Relaxed point defects in BiGaTeO6 (P312)

Each is one defect in a periodic cell, named by the atoms that it adds and removes. Nearby atoms may have rearranged, and its site needn't be the most stable one. Unless it was free, the lattice is the bulk crystal's, which may come from another functional.

Te in place of one O atom (Bi8Ga8O47Te9, charge +5, atomic moments summing to 0.8 μB), loosely relaxed in r2SCAN:
72
Lattice="0 0 10.0216 5.1629 8.9424 0 -5.1629 8.9424 0" pbc="T T T"
Bi 2.528 4.44 0.004
Bi 0.229 9.139 0.033
Bi 2.67 13.008 0.015
Te -2.797 7.46 0.09
O 1.574 14.9 1.081
O 4.233 7.369 1.311
O 1.592 2.783 1.429
O 1.517 6.21 1.366
O 1.976 9.074 1.415
O -0.951 10.59 1.438
O 4.054 10.774 1.442
O -0.749 13.493 1.361
O -0.703 4.536 1.514
O 1.579 11.73 1.455
O -1.231 7.289 1.575
Te -0.044 14.974 2.349
Ga 2.568 7.499 2.464
Ga -0.062 12.013 2.491
Ga 0.005 3.017 2.601
Te 0.048 5.934 2.552
Te -2.589 10.472 2.556
Te 2.534 10.506 2.611
Ga -2.371 7.427 3.197
O -4.18 7.391 3.276
O 0.708 13.586 3.422
O 0.874 7.354 3.52
O -1.55 15.165 3.509
O 0.918 1.629 3.631
O 0.786 4.522 3.591
O 3.194 9.027 3.602
O -1.686 11.79 3.571
O 0.947 10.695 3.652
O 3.495 11.781 3.66
O -1.464 5.979 3.8
O -1.86 9.06 3.811
Bi 5.074 8.974 5.003
Bi -2.495 13.475 5.016
Bi 0.119 9.045 5.06
Bi 2.48 13.32 5.062
O -3.289 9.12 6.36
O 4.207 10.569 6.394
O -0.563 13.411 6.427
O 1.571 15.113 6.415
O 1.564 6.056 6.463
O -0.919 7.262 6.479
O 1.981 8.896 6.459
O -0.945 10.569 6.493
O 1.679 11.659 6.473
O -3.459 11.874 6.466
O -0.901 16.191 6.532
O -0.873 4.55 6.603
Ga -2.625 7.573 7.19
Ga 0.022 3.017 7.476
Te 0.011 5.986 7.537
Te 2.625 10.354 7.467
Te -2.576 10.506 7.505
Te 0.018 14.85 7.538
Ga 2.601 7.334 7.551
Ga 0.024 11.92 7.561
O -1.951 8.925 8.544
O 0.911 7.27 8.611
O -4.205 7.35 8.631
O 3.189 8.899 8.642
O -4.157 10.64 8.568
O -1.615 11.722 8.642
O 0.787 13.442 8.589
O -1.567 14.95 8.616
O 0.495 4.548 8.681
O 1.084 10.613 8.65
O 3.653 11.456 8.661
O -1.836 6.325 8.891
Bi 4.832 9.311 9.988

Te in place of one O atom (Bi8Ga8O47Te9, charge -1, atomic moments summing to 0.8 μB), loosely relaxed in r2SCAN:
72
Lattice="0 0 10.0216 5.1629 8.9424 0 -5.1629 8.9424 0" pbc="T T T"
Bi -2.565 4.462 0.027
Bi 2.565 4.491 0.046
Bi 0.033 9.028 0.044
Te -2.953 8.584 0.574
O 2.028 8.987 1.424
O -0.773 10.664 1.431
O -0.946 1.672 1.476
O 1.681 3.033 1.494
O -0.651 4.538 1.509
O 1.707 6.074 1.518
O 1.746 11.773 1.472
O -0.674 13.449 1.493
O -0.869 16.197 1.499
O -0.723 7.28 1.576
O 1.674 14.79 1.617
Te -2.527 10.492 2.534
Ga 0.073 11.934 2.545
Ga 0.032 3.014 2.554
Te 0.108 5.95 2.59
Ga 2.634 7.453 2.582
Te 2.616 10.447 2.553
Te 0.026 14.858 2.581
Ga -2.494 7.36 2.738
O 3.298 8.992 3.592
O 1.032 10.554 3.608
O -1.573 11.74 3.64
O 3.525 11.744 3.626
O -1.555 15.055 3.646
O 0.95 16.167 3.648
O 0.956 1.706 3.654
O 0.692 4.506 3.684
O -1.49 6.071 3.691
O 1.023 7.258 3.684
O -1.907 8.925 3.71
O 0.632 13.41 3.7
Bi 0.005 0.055 5.006
Bi -2.575 4.477 5.045
Bi -0.072 8.939 5.021
Bi -2.545 13.379 5.037
O -0.937 7.153 6.346
O -3.256 9.003 6.32
O 1.852 9 6.33
O -1.062 10.776 6.296
O 1.581 2.833 6.407
O 1.556 6.025 6.442
O 4.184 7.301 6.395
O 4.094 10.586 6.403
O 1.592 11.809 6.415
O 1.553 15.054 6.388
O -0.72 4.449 6.492
O -0.713 13.512 6.476
Ga 2.498 7.429 7.411
Ga -2.584 7.462 7.385
Te -2.604 10.461 7.411
Te 2.472 10.454 7.426
Ga -0.049 2.933 7.545
Te -0.039 5.919 7.532
Ga -0.076 11.994 7.526
Te -0.03 14.975 7.51
O -1.669 9.004 8.206
O 2.976 8.966 8.49
O -4.223 10.491 8.484
O 0.894 10.633 8.523
O 0.9 16.31 8.488
O 0.593 4.472 8.647
O -1.659 6.121 8.556
O 3.56 6.22 8.595
O 0.878 7.237 8.552
O 3.452 11.637 8.605
O -1.734 11.73 8.573
O 0.639 13.512 8.608
Bi 4.684 8.946 9.989

Te in place of one Ga atom (Bi8Ga7O48Te9, charge +3), loosely relaxed in r2SCAN:
72
Lattice="0 0 10.0216 5.1629 8.9424 0 -5.1629 8.9424 0" pbc="T T T"
O -0.96 1.69 1.435
O 1.598 2.803 1.442
O -0.64 4.453 1.435
O 1.576 6.086 1.444
O -0.947 7.269 1.404
O -3.257 9.003 1.444
O 1.933 8.953 1.395
O -0.98 10.611 1.395
O -0.653 13.453 1.412
O 1.584 15.062 1.411
O -0.923 16.202 1.419
O 1.685 11.739 1.451
Te -0.004 2.98 2.505
Te 0.002 6.058 2.505
Ga -2.614 7.433 2.504
Ga 2.612 7.43 2.503
Te -2.493 10.379 2.504
Te 2.493 10.379 2.503
Ga -0.002 11.958 2.505
Te 0.003 14.902 2.505
O 0.951 1.681 3.566
O -1.597 2.793 3.573
O 0.636 4.451 3.573
O -1.581 6.081 3.557
O 0.957 7.255 3.614
O -1.934 8.953 3.612
O 3.258 9.001 3.561
O 0.972 10.596 3.606
O -1.684 11.73 3.565
O 0.655 13.45 3.596
O -1.586 15.053 3.589
O 0.93 16.192 3.598
Bi 0.001 8.942 5.099
Bi -2.489 13.444 5.112
Bi 2.51 13.48 5.11
Bi -0.019 17.789 5.109
O -0.678 4.506 6.434
O 1.604 6.103 6.444
O -0.913 7.267 6.448
O -3.26 8.972 6.44
O 1.919 8.988 6.436
O -0.999 10.579 6.437
O 4.181 10.573 6.432
O -3.497 11.759 6.443
O -0.651 13.446 6.439
O 1.585 15.069 6.438
O -0.932 16.201 6.447
O 1.661 11.76 6.452
Ga -0.002 2.98 7.515
Te 0.001 5.941 7.517
Ga -2.556 7.466 7.514
Ga 2.553 7.467 7.516
Te -2.597 10.441 7.514
Te 2.599 10.441 7.514
Ga -0.001 11.891 7.515
Te 0 14.901 7.516
O 0.679 4.504 8.597
O -1.612 6.092 8.579
O 0.918 7.256 8.596
O -1.919 8.986 8.591
O 3.262 8.971 8.586
O -4.188 10.56 8.586
O 0.993 10.568 8.583
O -1.656 11.746 8.59
O 3.503 11.745 8.597
O 0.649 13.445 8.592
O -1.591 15.06 8.585
O 0.936 16.191 8.592
Bi -0.003 8.941 9.931
Bi 2.486 13.439 9.92
Bi -2.509 13.473 9.921
Bi 0.02 17.786 9.918

Te in place of one Ga atom (Bi8Ga7O48Te9, charge +1), loosely relaxed in r2SCAN:
72
Lattice="0 0 10.0216 5.1629 8.9424 0 -5.1629 8.9424 0" pbc="T T T"
O -0.673 4.644 1.395
O 1.596 6.132 1.444
O -0.927 7.331 1.413
O -3.218 8.95 1.423
O 1.86 8.939 1.4
O -0.916 10.547 1.412
O 4.047 10.527 1.377
O -3.365 11.659 1.371
O 1.629 11.739 1.44
O -0.675 13.455 1.42
O 1.583 15.041 1.418
O -0.913 16.214 1.424
Te -0.005 2.98 2.533
Te 0.009 6.096 2.515
Ga -2.599 7.426 2.496
Ga 2.606 7.451 2.496
Te -2.466 10.347 2.498
Te 2.454 10.373 2.499
Ga -0.016 11.946 2.504
Te -0.003 14.9 2.503
O -1.594 6.12 3.566
O 0.938 7.367 3.584
O -1.835 8.913 3.577
O 3.236 8.982 3.557
O -4.045 10.422 3.629
O 0.904 10.545 3.583
O -1.653 11.715 3.566
O 3.344 11.688 3.631
O 0.648 13.451 3.592
O -1.59 15.06 3.583
O 0.931 16.191 3.588
O 0.699 4.692 3.662
Bi -0.002 8.945 5.053
Bi -2.52 13.442 5.058
Bi 2.524 13.457 5.062
Bi -0.002 17.815 5.054
O -0.683 4.503 6.438
O 1.6 6.097 6.437
O -3.256 8.977 6.429
O 1.935 8.978 6.438
O -1.005 10.602 6.437
O 4.183 10.578 6.431
O -3.505 11.761 6.443
O 1.662 11.755 6.444
O -0.646 13.451 6.448
O 1.583 15.068 6.446
O -0.922 7.26 6.451
O -0.928 16.194 6.452
Ga -0.006 2.98 7.509
Te -0.001 5.944 7.515
Ga -2.571 7.462 7.517
Ga 2.57 7.452 7.519
Te -2.593 10.443 7.51
Te 2.595 10.434 7.509
Ga 0 11.909 7.52
Te 0.001 14.902 7.529
O 0.667 4.497 8.593
O -1.606 6.096 8.588
O 0.93 7.242 8.591
O -1.931 8.988 8.583
O 3.262 8.973 8.591
O -4.191 10.567 8.576
O 0.995 10.574 8.576
O -1.661 11.746 8.597
O 3.506 11.739 8.59
O 0.661 13.448 8.604
O -1.59 15.051 8.598
O 0.931 16.202 8.601
Bi -0.005 8.939 9.973
Bi -2.546 13.433 9.98
Bi 2.536 13.429 9.974
Bi 0.011 17.835 9.971

Te in place of one Bi atom (Bi7Ga8O48Te9, charge +1), loosely relaxed in r2SCAN:
72
Lattice="0 0 10.0216 5.1629 8.9424 0 -5.1629 8.9424 0" pbc="T T T"
Bi -2.576 4.461 0.005
Bi 2.559 4.483 0.006
Bi 0.006 8.901 0.006
O -3.352 8.97 1.328
O -0.673 4.499 1.416
O 1.571 6.113 1.416
O -0.948 7.255 1.423
O 1.914 8.954 1.401
O -1.009 10.548 1.392
O 4.201 10.524 1.355
O 1.663 11.722 1.408
O -3.511 11.751 1.4
O -0.682 13.427 1.408
O 1.581 15.027 1.407
O -0.91 16.222 1.397
Ga -0.002 2.974 2.468
Te -0.014 5.953 2.505
Ga -2.616 7.423 2.468
Ga 2.571 7.44 2.484
Te -2.606 10.422 2.453
Te 2.586 10.403 2.465
Ga -0.009 11.894 2.487
Te -0.011 14.878 2.48
O -1.965 8.95 3.509
O 0.989 10.545 3.546
O -4.194 10.558 3.534
O 3.512 11.713 3.534
O -1.624 15.015 3.543
O 0.667 4.498 3.571
O -1.619 6.08 3.566
O 0.907 7.268 3.577
O 3.256 8.961 3.559
O -1.669 11.698 3.554
O 0.653 13.43 3.567
O 0.903 16.185 3.564
Bi -0.015 8.937 4.987
Bi -2.585 13.391 4.985
Bi 2.568 13.388 4.986
Bi -0.004 17.876 4.979
O -0.684 4.495 6.425
O 1.596 6.078 6.429
O -0.91 7.269 6.439
O 4.159 10.571 6.44
O -3.248 8.959 6.452
O 1.913 8.961 6.484
O -1.003 10.577 6.455
O -3.545 11.693 6.533
O 1.647 11.739 6.457
O -0.685 13.447 6.453
O 1.578 15.069 6.506
O -0.925 16.218 6.45
Ga -0.04 2.972 7.526
Te -0.002 5.941 7.504
Ga -2.564 7.446 7.524
Ga 2.574 7.428 7.514
Te -2.575 10.39 7.542
Te 2.578 10.436 7.525
Ga -0.015 11.92 7.535
Te -0.031 14.901 7.531
O 0.643 4.478 8.594
O -1.6 6.1 8.585
O 0.937 7.232 8.592
O -1.908 8.95 8.612
O 3.351 8.974 8.626
O 0.992 10.558 8.605
O -1.69 11.702 8.626
O 3.5 11.728 8.604
O 0.644 13.469 8.618
O -1.612 15.052 8.601
O -4.26 10.413 8.668
O 0.862 16.314 8.653
Te -5.142 8.94 9.921
